Relaxed structures: Ti2MoCo6Ni3

In Ti2MoCo6Ni3, every Mo atom was replaced by Nb or W. Each began in the structure of Ti2MoCo6Ni3, and the atoms and the lattice relaxed within its symmetry.

Ti2MoCo6Ni3 (R3m), relaxed in HSE06:
{"group": "R3m", "cell": {"a": 5.016, "c": 18.316}, "sites": [["Co", "9b", 0.0138, 0.5069, 0.0057], ["Co", "9b", 0.1751, 0.3503, 0.8935], ["Mo", "3a", 0, 0, 0.5686], ["Ni", "9b", 0.1673, 0.3345, 0.1168], ["Ti", "3a", 0, 0, 0.7836], ["Ti", "3a", 0, 0, 0.9988]]}

Ti2NbCo6Ni3 (R3m), relaxed in PBEsol:
{"group": "R3m", "cell": {"a": 5.055, "c": 18.368}, "sites": [["Co", "9b", 0.0173, 0.5087, 0.0068], ["Co", "9b", 0.175, 0.35, 0.8936], ["Nb", "3a", 0, 0, 0.5669], ["Ni", "9b", 0.0024, 0.5012, 0.7826], ["Ti", "3a", 0, 0, 0.784], ["Ti", "3a", 0, 0, 0.9988]]}

Ti2NbCo6Ni3 (R3m), relaxed in HSE06:
{"group": "R3m", "cell": {"a": 5.052, "c": 18.378}, "sites": [["Co", "9b", 0.0159, 0.508, 0.4396], ["Co", "9b", 0.1754, 0.3507, 0.3265], ["Nb", "3a", 0, 0, 0.4328], ["Ni", "9b", 0.1681, 0.3361, 0.5507], ["Ti", "3a", 0, 0, 0.0018], ["Ti", "3a", 0, 0, 0.2161]]}

Ti2WCo6Ni3 (R3m), relaxed in PBEsol:
{"group": "R3m", "cell": {"a": 5.03, "c": 18.302}, "sites": [["Co", "9b", 0.0154, 0.5077, 0.4398], ["Co", "9b", 0.1739, 0.3477, 0.3274], ["Ni", "9b", 0.0008, 0.5004, 0.2166], ["Ti", "3a", 0, 0, 0.0006], ["Ti", "3a", 0, 0, 0.2164], ["W", "3a", 0, 0, 0.4327]]}

Ti2WCo6Ni3 (R3m), relaxed in HSE06:
{"group": "R3m", "cell": {"a": 5.02, "c": 18.336}, "sites": [["Co", "9b", 0.015, 0.5075, 0.0059], ["Co", "9b", 0.1745, 0.349, 0.8935], ["Ni", "9b", 0.1671, 0.3343, 0.1169], ["Ti", "3a", 0, 0, 0.7833], ["Ti", "3a", 0, 0, 0.9987], ["W", "3a", 0, 0, 0.568]]}
